Relaxed surfaces of Pd8Sn2Ga (P4/mmm)

Miller indices refer to the conventional cell with roughly a = 4.0 Å, c = 11.1 Å. A slab's termination, or an adsorbate's site, needn't be the most stable one. Unless it was free, the lattice is the bulk crystal's, which may come from another functional.

A (113) slab (5 Ga, 40 Pd and 10 Sn atoms), relaxed in r2SCAN:
55
Lattice="5.7043 0 0 2.8522 13.849 0 0 0 23.6402" pbc="T T F"
Pd 1.431 0.347 7.196
Pd 4.273 0.347 7.196
Sn 2.852 2.734 7.292
Pd 5.704 2.755 7.317
Ga 5.704 12.071 7.303
Pd 1.436 5.163 7.428
Pd 4.269 5.163 7.428
Pd 2.852 7.574 7.462
Sn 5.704 7.614 7.51
Pd 4.29 9.999 7.536
Pd 7.118 9.999 7.536
Pd 4.269 12.361 9.341
Pd 7.14 12.361 9.341
Sn 5.704 0.919 9.472
Pd 2.852 0.971 9.519
Ga 2.852 10.318 9.544
Pd 1.424 3.393 9.614
Pd 4.28 3.393 9.614
Pd 5.704 5.801 9.705
Sn 2.852 5.886 9.72
Pd 4.276 8.258 9.792
Pd 7.132 8.258 9.792
Pd 4.268 10.615 11.607
Pd 7.14 10.615 11.607
Sn 5.704 12.986 11.642
Pd 2.852 13.083 11.726
Pd 1.426 1.638 11.82
Pd 4.278 1.638 11.82
Ga 5.704 8.562 11.82
Pd 2.852 4.042 11.914
Sn 5.704 4.139 11.998
Pd 1.436 6.51 12.033
Pd 4.268 6.51 12.033
Pd 4.276 8.867 13.849
Pd 7.132 8.867 13.849
Sn 2.852 11.239 13.92
Pd 5.704 11.324 13.935
Pd 4.28 13.732 14.026
Pd 7.128 13.732 14.026
Pd 5.704 2.305 14.121
Ga 2.852 6.807 14.097
Sn 2.852 2.357 14.169
Pd 1.436 4.763 14.299
Pd 4.269 4.763 14.299
Pd 4.29 7.126 16.104
Pd 7.118 7.126 16.104
Sn 5.704 9.51 16.13
Pd 2.852 9.551 16.179
Pd 4.269 11.962 16.212
Pd 7.14 11.962 16.212
Pd 2.852 0.521 16.324
Sn 5.704 0.542 16.348
Ga 5.704 5.053 16.337
Pd 1.421 2.929 16.444
Pd 4.284 2.929 16.444

A (112) slab (10 Ga, 80 Pd and 20 Sn atoms), relaxed in r2SCAN:
110
Lattice="5.7043 0 0 0 24.5862 0 0 0 26.9125" pbc="T T F"
Pd 1.466 22.322 7.571
Pd 4.239 22.322 7.571
Ga 0 24.241 7.558
Pd 1.371 10.328 7.951
Pd 4.333 10.328 7.951
Pd 2.852 19.98 8.037
Sn 0 20.048 8.053
Pd 2.852 7.987 8.182
Sn 0 7.985 8.258
Pd 1.433 17.654 8.423
Pd 4.271 17.654 8.423
Pd 1.436 5.626 8.582
Pd 4.269 5.626 8.582
Sn 2.852 15.268 8.747
Pd 0 3.237 8.784
Sn 2.852 3.252 8.756
Pd 0 15.308 8.776
Pd 1.468 0.871 9.038
Pd 4.237 0.871 9.038
Pd 1.399 12.942 9.116
Pd 4.306 12.942 9.116
Ga 2.852 23.324 9.432
Ga 2.852 11.007 9.785
Pd 1.443 21.267 10.136
Pd 4.262 21.267 10.136
Pd 1.43 9.003 10.4
Pd 4.274 9.003 10.4
Pd 0 18.796 10.506
Sn 2.852 18.869 10.538
Pd 0 6.57 10.745
Sn 2.852 6.669 10.744
Pd 1.416 16.393 10.911
Pd 4.288 16.393 10.911
Pd 1.424 4.185 10.993
Pd 4.281 4.185 10.993
Sn 0 1.731 11.216
Pd 2.852 1.805 11.286
Sn 0 13.966 11.277
Pd 2.852 14.038 11.295
Pd 1.441 23.932 11.477
Pd 4.264 23.932 11.477
Pd 1.421 11.642 11.73
Pd 4.284 11.642 11.73
Ga 0 21.95 12.046
Ga 0 9.659 12.334
Pd 1.421 19.947 12.64
Pd 4.284 19.947 12.64
Pd 1.428 7.676 12.904
Pd 4.276 7.676 12.904
Pd 2.852 17.495 13.009
Sn 0 17.58 13.074
Pd 2.852 5.228 13.187
Sn 0 5.315 13.244
Pd 1.426 2.838 13.456
Pd 4.278 2.838 13.456
Pd 1.426 15.131 13.456
Pd 4.278 15.131 13.456
Pd 0 0.448 13.726
Sn 2.852 0.361 13.669
Sn 2.852 12.682 13.839
Pd 0 12.767 13.904
Pd 1.424 22.586 14.008
Pd 4.28 22.586 14.008
Pd 1.432 10.315 14.272
Pd 4.273 10.315 14.272
Ga 2.852 20.603 14.579
Ga 2.852 8.312 14.866
Pd 1.432 18.62 15.183
Pd 4.273 18.62 15.183
Pd 1.412 6.33 15.435
Pd 4.293 6.33 15.435
Pd 0 3.871 15.626
Pd 0 16.224 15.618
Sn 2.852 16.296 15.636
Sn 2.852 3.944 15.697
Pd 1.428 1.49 15.92
Pd 4.276 1.49 15.92
Pd 1.436 13.869 16.002
Pd 4.268 13.869 16.002
Sn 0 23.593 16.168
Pd 2.852 23.692 16.168
Sn 0 11.393 16.375
Pd 2.852 11.466 16.406
Pd 1.422 21.259 16.513
Pd 4.282 21.259 16.513
Pd 1.41 8.994 16.777
Pd 4.295 8.994 16.777
Ga 0 19.255 17.128
Ga 0 6.938 17.481
Pd 1.454 17.32 17.796
Pd 4.251 17.32 17.796
Pd 1.385 4.805 17.874
Pd 4.32 4.805 17.874
Pd 2.852 2.439 18.129
Pd 2.852 14.954 18.137
Sn 0 2.424 18.156
Sn 0 14.994 18.166
Pd 1.416 0.05 18.33
Pd 4.288 0.05 18.33
Pd 1.419 12.608 18.49
Pd 4.285 12.608 18.49
Pd 0 22.275 18.731
Sn 2.852 22.277 18.654
Sn 2.852 10.214 18.859
Pd 0 10.282 18.875
Pd 1.481 19.934 18.961
Pd 4.223 19.934 18.961
Pd 1.387 7.939 19.342
Pd 4.318 7.939 19.342
Ga 2.852 6.021 19.354

A (102) slab (8 Ga, 64 Pd and 16 Sn atoms), relaxed in r2SCAN:
88
Lattice="8.0671 0 0 0 13.5521 0 0 0 27.2443" pbc="T T F"
Pd 0 3.328 7.419
Pd 0 0.486 7.721
Pd 4.034 0.448 7.799
Pd 2.004 7.474 8.018
Pd 6.063 7.474 8.018
Pd 4.034 11.24 8.096
Pd 0 11.287 8.139
Sn 1.998 4.796 8.446
Sn 6.07 4.796 8.446
Ga 0 8.775 8.632
Ga 4.034 8.761 8.631
Pd 2.006 2.016 8.844
Pd 6.061 2.016 8.844
Sn 2.024 12.769 9.165
Sn 6.043 12.769 9.165
Pd 0 6.313 9.506
Pd 4.034 6.337 9.472
Pd 2.02 9.955 9.577
Pd 6.047 9.955 9.577
Pd 4.034 3.572 9.811
Pd 0 3.502 10.07
Pd 0 0.728 10.408
Pd 4.034 0.854 10.463
Pd 4.034 11.581 10.823
Pd 0 11.525 10.889
Pd 2.021 5.14 11.156
Pd 6.046 5.14 11.156
Pd 0 8.729 11.192
Pd 4.034 8.766 11.213
Sn 2.017 2.389 11.64
Sn 6.05 2.389 11.64
Ga 0 6.357 12.023
Ga 4.034 6.367 11.975
Pd 2.02 13.119 12.007
Pd 6.047 13.119 12.007
Sn 2.019 10.298 12.379
Sn 6.048 10.298 12.379
Pd 4.034 3.913 12.703
Pd 0 3.971 12.786
Pd 2.017 7.577 12.86
Pd 6.05 7.577 12.86
Pd 0 1.137 13.163
Pd 4.034 1.096 13.228
Pd 4.034 11.892 13.592
Pd 0 11.957 13.652
Pd 0 9.201 14.016
Pd 4.034 9.16 14.082
Pd 2.016 2.72 14.384
Pd 6.051 2.72 14.384
Pd 4.034 6.326 14.459
Pd 0 6.383 14.541
Sn 2.014 -0.001 14.866
Sn 6.053 -0.001 14.866
Ga 4.034 3.94 15.221
Pd 2.014 10.73 15.237
Pd 6.053 10.73 15.237
Ga 0 3.929 15.269
Sn 2.017 7.908 15.604
Sn 6.05 7.908 15.604
Pd 0 1.531 16.031
Pd 4.034 1.568 16.052
Pd 2.012 5.157 16.088
Pd 6.055 5.157 16.088
Pd 0 12.268 16.422
Pd 4.034 12.324 16.355
Pd 0 9.443 16.781
Pd 4.034 9.569 16.836
Pd 4.034 6.795 17.175
Pd 0 6.724 17.433
Pd 2.014 0.341 17.668
Pd 6.053 0.341 17.668
Pd 4.034 3.984 17.738
Pd 0 3.96 17.772
Sn 2.01 11.08 18.079
Sn 6.057 11.08 18.079
Pd 2.027 8.281 18.4
Pd 6.04 8.281 18.4
Ga 0 1.536 18.614
Ga 4.034 1.521 18.613
Sn 2.036 5.501 18.799
Sn 6.031 5.501 18.799
Pd 0 12.609 19.148
Pd 4.034 12.562 19.105
Pd 2.029 2.823 19.226
Pd 6.038 2.823 19.226
Pd 0 9.849 19.446
Pd 4.034 9.811 19.523
Pd 4.034 6.969 19.826

A (101) slab (6 Ga, 48 Pd and 12 Sn atoms), relaxed in r2SCAN:
66
Lattice="8.0671 0 0 0 11.6125 0 0 0 25.6272" pbc="T T F"
Pd 2.017 5.055 7.53
Pd 0.023 0.874 7.781
Pd 4.011 0.874 7.781
Pd 4.058 6.905 7.996
Pd 8.043 6.905 7.996
Sn 6.05 2.45 8.423
Sn 2.017 2.554 8.4
Pd 2.017 8.774 8.534
Pd 6.05 8.781 8.575
Ga 0.007 10.195 8.883
Ga 4.026 10.195 8.883
Pd 4.222 4.296 8.962
Pd 7.879 4.296 8.962
Pd 2.017 11.564 9.51
Pd 6.05 11.551 9.529
Sn 6.05 6.298 9.727
Sn 2.017 6.368 9.797
Pd 0.022 1.867 10.322
Pd 4.011 1.867 10.322
Pd 0.003 8.167 10.427
Pd 4.03 8.167 10.427
Pd 2.017 3.752 10.862
Pd 6.05 3.682 10.986
Pd 0.009 10.896 11.406
Pd 4.025 10.896 11.406
Pd 0.002 5.522 11.549
Pd 4.032 5.522 11.549
Sn 2.017 1.061 12.112
Sn 6.05 1.063 12.118
Pd 2.017 7.409 12.316
Pd 6.05 7.399 12.275
Pd 0 3.004 12.814
Pd 4.034 3.004 12.814
Ga 0 8.81 12.814
Ga 4.034 8.81 12.814
Pd 6.05 10.212 13.311
Pd 2.017 10.222 13.353
Sn 2.017 4.945 13.509
Sn 6.05 4.947 13.515
Pd 4.035 0.487 14.078
Pd 8.065 0.487 14.078
Pd 4.042 6.725 14.221
Pd 8.059 6.725 14.221
Pd 2.017 2.327 14.641
Pd 6.05 2.256 14.765
Pd 4.037 9.454 15.2
Pd 8.064 9.454 15.2
Pd 4.056 4.141 15.305
Pd 8.045 4.141 15.305
Sn 6.05 11.253 15.831
Sn 2.017 11.323 15.9
Pd 2.017 6.07 16.099
Pd 6.05 6.057 16.117
Pd 0.188 1.713 16.665
Pd 3.846 1.713 16.665
Ga 4.041 7.426 16.744
Ga 8.06 7.426 16.744
Pd 2.017 8.84 17.052
Pd 6.05 8.847 17.093
Sn 6.05 3.454 17.227
Sn 2.017 3.559 17.204
Pd 0.024 10.716 17.631
Pd 4.009 10.716 17.631
Pd 4.056 5.134 17.847
Pd 8.044 5.134 17.847
Pd 6.05 0.953 18.097
